Relaxed structures from a DFT study of OH on S's site in free-standing monolayer 2H-MoS2

They can include metastable forms and reference structures, such as a clean host or a free molecule. Learned potentials proposed many of the starting structures, and made any amorphous part.

A slab (HMo36OS71, charge -1, net moment 2 μB), relaxed in HSE06:
109
Lattice="18.902 0 0 -9.451 16.3696 0 0 0 19" pbc="T T F"
S 0.015 1.827 7.681
S 3.194 1.824 7.704
S 6.314 1.817 7.743
S 9.448 1.814 7.748
S 12.582 1.811 7.744
S 15.7 1.802 7.699
S -1.57 4.536 7.724
S 14.169 4.538 7.745
S 1.602 4.581 7.705
S 4.741 4.556 7.744
S -3.155 7.264 7.743
S -0.001 7.287 7.73
S 3.155 7.287 7.743
S -4.733 9.999 7.748
S -1.583 10.002 7.742
S 1.569 10.006 7.742
S 4.72 10.003 7.748
S -6.313 12.733 7.743
S -3.155 12.725 7.742
S -0.01 12.726 7.743
S 3.134 12.722 7.742
S 6.284 12.719 7.744
S 9.44 12.73 7.745
S 4.692 15.441 7.732
S 7.836 15.424 7.7
S -7.883 15.47 7.724
S -4.716 15.453 7.73
S -1.576 15.453 7.742
S 1.559 15.45 7.742
S 7.881 4.548 7.752
S 11.023 4.544 7.752
S 6.304 7.279 7.753
S 9.451 7.275 7.755
S 12.597 7.271 7.752
S 7.872 10.002 7.753
S 11.021 10.002 7.752
Mo 17.261 2.676 9.222
Mo 1.657 2.775 9.225
Mo 9.374 16.339 9.223
Mo 3.17 0.019 9.264
Mo 4.737 2.727 9.284
Mo 7.879 2.725 9.296
Mo 11.019 2.722 9.297
Mo 14.164 2.71 9.287
Mo 12.601 5.45 9.296
Mo 15.754 5.439 9.281
Mo 0.027 5.463 9.264
Mo 3.155 5.467 9.284
Mo 6.306 5.459 9.296
Mo 9.453 5.456 9.301
Mo -1.578 8.181 9.284
Mo 1.568 8.191 9.286
Mo 4.725 8.189 9.296
Mo 7.876 8.186 9.301
Mo 11.025 8.184 9.3
Mo 14.175 8.178 9.294
Mo -3.156 10.909 9.291
Mo -0.008 10.91 9.29
Mo 3.14 10.91 9.293
Mo 6.292 10.91 9.297
Mo 9.445 10.916 9.296
Mo 12.595 10.915 9.294
Mo -4.73 13.64 9.284
Mo -1.582 13.635 9.29
Mo 1.563 13.634 9.291
Mo 4.706 13.63 9.287
Mo 7.854 13.639 9.287
Mo 11.012 13.652 9.281
Mo -3.148 16.36 9.286
Mo -0.007 16.362 9.293
Mo 3.131 16.358 9.287
Mo 6.274 16.354 9.266
O 0.036 1.839 10.359
S 3.149 1.818 10.818
S 6.302 1.811 10.835
S 9.447 1.811 10.843
S 12.593 1.806 10.838
S 15.749 1.79 10.827
S -1.552 4.491 10.789
S 1.574 4.546 10.818
S 4.727 4.548 10.832
S 7.876 4.544 10.844
S 11.028 4.541 10.845
S 14.185 4.532 10.831
S -3.145 7.256 10.831
S -0.003 7.266 10.824
S 3.145 7.28 10.835
S 6.299 7.277 10.845
S 9.452 7.275 10.848
S 12.604 7.27 10.843
S -4.73 10.001 10.839
S -1.582 9.996 10.836
S 1.565 10.001 10.839
S 4.717 10.004 10.843
S 7.872 10.008 10.845
S 11.023 10.008 10.843
S -6.314 12.746 10.831
S -3.16 12.729 10.835
S -0.011 12.726 10.839
S 3.137 12.726 10.84
S 6.286 12.731 10.838
S 9.442 12.746 10.831
S -7.913 15.508 10.789
S -4.734 15.462 10.824
S -1.582 15.453 10.839
S 1.564 15.451 10.84
S 4.711 15.451 10.826
S 7.85 15.472 10.828
H 0.029 1.835 11.319

A slab (HMo36OS71, charge +1), relaxed in rev-vdW-DF2:
109
Lattice="19.0201 0 0 -9.5101 16.4719 0 0 0 19" pbc="T T F"
S 0.001 1.829 7.625
S 3.176 1.849 7.67
S 6.34 1.838 7.699
S 9.51 1.835 7.703
S 12.68 1.838 7.698
S 15.846 1.849 7.669
S -1.604 4.57 7.668
S 1.604 4.569 7.67
S 4.763 4.58 7.7
S 7.927 4.579 7.707
S 11.093 4.579 7.706
S 14.258 4.58 7.698
S -3.176 7.317 7.697
S 0 7.319 7.685
S 3.177 7.317 7.698
S 6.344 7.321 7.707
S 9.51 7.321 7.71
S 12.676 7.321 7.706
S -4.759 10.064 7.703
S -1.588 10.064 7.697
S 1.588 10.064 7.697
S 4.76 10.063 7.703
S 7.927 10.062 7.706
S 11.093 10.063 7.707
S -6.346 12.808 7.699
S -3.174 12.811 7.698
S 0 12.812 7.697
S 3.174 12.81 7.697
S 6.347 12.807 7.698
S 9.511 12.803 7.7
S -7.939 15.543 7.671
S 7.939 15.543 7.669
S -4.756 15.558 7.688
S -1.586 15.56 7.698
S 1.586 15.56 7.697
S 4.757 15.558 7.686
Mo 0 0.015 9.212
Mo 3.152 0.011 9.237
Mo 15.869 0.011 9.236
Mo -1.572 2.738 9.21
Mo 1.572 2.737 9.212
Mo 0 5.469 9.235
Mo 6.333 0.005 9.262
Mo 9.51 0.003 9.267
Mo 12.688 0.005 9.261
Mo 4.748 2.748 9.265
Mo 7.923 2.748 9.273
Mo 11.098 2.748 9.272
Mo 14.273 2.748 9.263
Mo 3.168 5.482 9.265
Mo 6.341 5.491 9.276
Mo 9.51 5.491 9.278
Mo 12.679 5.491 9.274
Mo 15.852 5.483 9.263
Mo -1.586 8.227 9.26
Mo 1.586 8.227 9.261
Mo 4.756 8.232 9.272
Mo 7.926 8.236 9.278
Mo 11.095 8.236 9.278
Mo 14.264 8.232 9.272
Mo -3.172 10.98 9.267
Mo 0 10.978 9.264
Mo 3.173 10.98 9.267
Mo 6.344 10.982 9.272
Mo 9.51 10.981 9.275
Mo 12.677 10.982 9.273
Mo -4.763 13.73 9.262
Mo -1.588 13.728 9.265
Mo 1.588 13.728 9.264
Mo 4.763 13.73 9.261
Mo 7.931 13.732 9.264
Mo 11.089 13.732 9.265
O -0.001 1.831 10.396
S 3.13 1.834 10.808
S 6.332 1.83 10.835
S 9.511 1.83 10.839
S 12.69 1.83 10.833
S 15.89 1.834 10.806
S -1.568 4.54 10.806
S 1.567 4.539 10.807
S 4.751 4.573 10.838
S 7.924 4.574 10.845
S 11.097 4.574 10.844
S 14.269 4.573 10.836
S -3.165 7.313 10.833
S 0 7.296 10.818
S 3.165 7.313 10.834
S 6.338 7.321 10.845
S 9.51 7.321 10.847
S 12.682 7.32 10.844
S -4.754 10.066 10.839
S -1.584 10.059 10.831
S 1.584 10.059 10.831
S 4.755 10.066 10.838
S 7.924 10.068 10.845
S 11.096 10.068 10.845
S -6.344 12.819 10.835
S -3.175 12.815 10.832
S 0.001 12.811 10.83
S 3.176 12.816 10.831
S 6.344 12.819 10.834
S 9.51 12.816 10.838
S -7.948 15.591 10.807
S -4.776 15.569 10.82
S -1.59 15.559 10.832
S 1.592 15.559 10.831
S 4.777 15.569 10.818
S 7.948 15.59 10.806
H -0.001 1.83 11.375

A slab (HMo36OS71, net moment 1 μB), relaxed in rev-vdW-DF2:
109
Lattice="19.0201 0 0 -9.5101 16.4719 0 0 0 19" pbc="T T F"
S 0 1.83 7.564
S 3.169 1.849 7.634
S 15.851 1.849 7.635
S -1.601 4.564 7.635
S 1.6 4.565 7.634
S -7.943 15.548 7.636
S 7.942 15.548 7.636
S 6.339 1.837 7.665
S 9.509 1.834 7.673
S 12.68 1.837 7.666
S 4.763 4.58 7.664
S 7.927 4.578 7.677
S 11.093 4.578 7.677
S 14.256 4.58 7.665
S -3.176 7.316 7.666
S -0.001 7.319 7.652
S 3.175 7.317 7.665
S 6.343 7.321 7.677
S 9.509 7.321 7.681
S 12.676 7.321 7.677
S -4.759 10.064 7.673
S -1.588 10.064 7.666
S 1.587 10.065 7.666
S 4.758 10.064 7.673
S 7.926 10.063 7.677
S 11.093 10.063 7.677
S -6.347 12.808 7.666
S -3.173 12.81 7.666
S -0.001 12.811 7.666
S 3.172 12.81 7.666
S 6.346 12.808 7.666
S 9.509 12.801 7.665
S -4.757 15.557 7.652
S -1.586 15.559 7.666
S 1.584 15.559 7.666
S 4.756 15.557 7.653
Mo -0.001 0.046 9.17
Mo 3.152 0.01 9.201
Mo 6.332 0.003 9.229
Mo 9.509 0.001 9.236
Mo 12.687 0.003 9.229
Mo 15.867 0.01 9.201
Mo -1.546 2.721 9.17
Mo 1.546 2.723 9.168
Mo 7.922 2.745 9.241
Mo 11.097 2.745 9.241
Mo 4.745 2.752 9.225
Mo 14.273 2.752 9.226
Mo -0.001 5.47 9.2
Mo 3.171 5.479 9.225
Mo 6.339 5.49 9.243
Mo 9.51 5.49 9.248
Mo 12.68 5.49 9.243
Mo 15.848 5.479 9.226
Mo -4.754 8.233 9.241
Mo -1.585 8.227 9.229
Mo 1.583 8.227 9.229
Mo 4.753 8.233 9.241
Mo 7.924 8.236 9.248
Mo 11.095 8.236 9.248
Mo -6.342 10.983 9.241
Mo -3.172 10.98 9.236
Mo -0.001 10.979 9.233
Mo 3.171 10.98 9.236
Mo 6.341 10.983 9.241
Mo 9.509 10.982 9.243
Mo -4.763 13.731 9.229
Mo -1.588 13.727 9.233
Mo 1.586 13.727 9.233
Mo 4.761 13.731 9.229
Mo 7.935 13.731 9.226
Mo 11.084 13.731 9.226
O 0.001 1.831 10.441
S 3.114 1.829 10.773
S 6.324 1.829 10.8
S 9.509 1.828 10.808
S 12.695 1.829 10.8
S 15.905 1.828 10.773
S -1.556 4.527 10.773
S 1.556 4.528 10.773
S 4.747 4.571 10.804
S 7.921 4.573 10.813
S 11.097 4.573 10.813
S 14.272 4.571 10.804
S -3.162 7.307 10.8
S -0.001 7.293 10.784
S 3.161 7.307 10.8
S 6.336 7.319 10.813
S 9.509 7.32 10.816
S 12.683 7.319 10.813
S -4.754 10.067 10.808
S -1.584 10.059 10.799
S 1.583 10.059 10.799
S 4.752 10.067 10.808
S 7.924 10.07 10.813
S 11.095 10.07 10.813
S -6.348 12.825 10.8
S -3.176 12.816 10.799
S -0.001 12.811 10.8
S 3.175 12.816 10.799
S 6.347 12.825 10.8
S 9.509 12.82 10.804
S -7.952 15.606 10.773
S -4.779 15.57 10.784
S -1.593 15.559 10.799
S 1.591 15.559 10.799
S 4.778 15.57 10.784
S 7.95 15.605 10.773
H 0.002 1.833 11.436

A slab (HMo36OS71, charge -1), relaxed in rev-vdW-DF2:
109
Lattice="19.0201 0 0 -9.5101 16.4719 0 0 0 19" pbc="T T F"
S -0.014 1.823 7.543
S 3.205 1.825 7.525
S 1.597 4.607 7.527
S 6.357 1.827 7.587
S 9.517 1.83 7.613
S 12.684 1.832 7.618
S 15.871 1.846 7.631
S -1.596 4.532 7.626
S 4.771 4.585 7.579
S 7.938 4.579 7.609
S 11.104 4.578 7.629
S 14.269 4.575 7.634
S -3.17 7.3 7.638
S -0.01 7.32 7.6
S 3.175 7.337 7.588
S 6.349 7.331 7.609
S 9.518 7.326 7.629
S 12.684 7.321 7.639
S -4.76 10.064 7.638
S -1.593 10.062 7.623
S 1.58 10.07 7.608
S 4.758 10.072 7.613
S 7.931 10.074 7.629
S 11.096 10.071 7.639
S -6.359 12.823 7.638
S -3.177 12.806 7.623
S -0.005 12.809 7.614
S 3.168 12.812 7.613
S 6.343 12.814 7.618
S 9.511 12.817 7.634
S -4.759 15.549 7.599
S -7.969 15.57 7.625
S -1.584 15.551 7.608
S 1.584 15.556 7.613
S 4.754 15.556 7.609
S 7.95 15.569 7.631
Mo 1.594 2.748 9.006
Mo 3.163 0.026 9.144
Mo 4.758 2.745 9.13
Mo 0.018 5.47 9.145
Mo 3.171 5.493 9.131
Mo 6.337 0.003 9.164
Mo -0.02 0.088 9.199
Mo -1.522 2.685 9.199
Mo 7.924 2.744 9.172
Mo 11.095 2.74 9.188
Mo 14.259 2.745 9.192
Mo 6.343 5.492 9.164
Mo 9.512 5.49 9.19
Mo 12.685 5.487 9.203
Mo 15.855 5.463 9.205
Mo -4.75 8.231 9.205
Mo -1.579 8.229 9.188
Mo 1.585 8.231 9.165
Mo 4.753 8.236 9.173
Mo 7.925 8.239 9.19
Mo 11.097 8.238 9.204
Mo -6.342 10.99 9.205
Mo -3.17 10.981 9.196
Mo -0.002 10.979 9.182
Mo 3.167 10.98 9.178
Mo 6.335 10.985 9.189
Mo 9.509 10.989 9.203
Mo -4.758 13.735 9.187
Mo -1.588 13.726 9.182
Mo 1.582 13.725 9.179
Mo 4.752 13.728 9.182
Mo 7.922 13.722 9.192
Mo 11.073 13.746 9.205
Mo -0.003 16.47 9.178
Mo 3.169 16.47 9.182
Mo 6.334 16.469 9.178
O -0.285 1.669 10.651
S 6.318 1.834 10.728
S 9.501 1.826 10.747
S 15.864 1.819 10.75
S 3.1 1.859 10.68
S -1.527 4.537 10.75
S 1.575 4.497 10.678
S 4.741 4.567 10.706
S 7.914 4.572 10.743
S 0.015 7.291 10.729
S 3.162 7.299 10.728
S 6.331 7.314 10.743
S 1.584 10.054 10.742
S 4.747 10.06 10.748
S -0.002 12.81 10.749
S 3.166 12.809 10.746
S -7.929 15.628 10.749
S -4.773 15.585 10.728
S -1.595 15.562 10.741
S 1.581 15.554 10.746
S 4.753 15.556 10.749
S 7.923 15.576 10.749
S 12.676 1.821 10.758
S 11.091 4.569 10.761
S 14.269 4.563 10.773
S -3.153 7.304 10.763
S 9.504 7.318 10.761
S 12.683 7.318 10.772
S -4.752 10.069 10.769
S -1.579 10.061 10.757
S 7.917 10.067 10.761
S 11.094 10.071 10.772
S -6.346 12.836 10.762
S -3.171 12.82 10.757
S 6.329 12.813 10.759
S 9.501 12.822 10.773
H -0.771 1.389 11.475
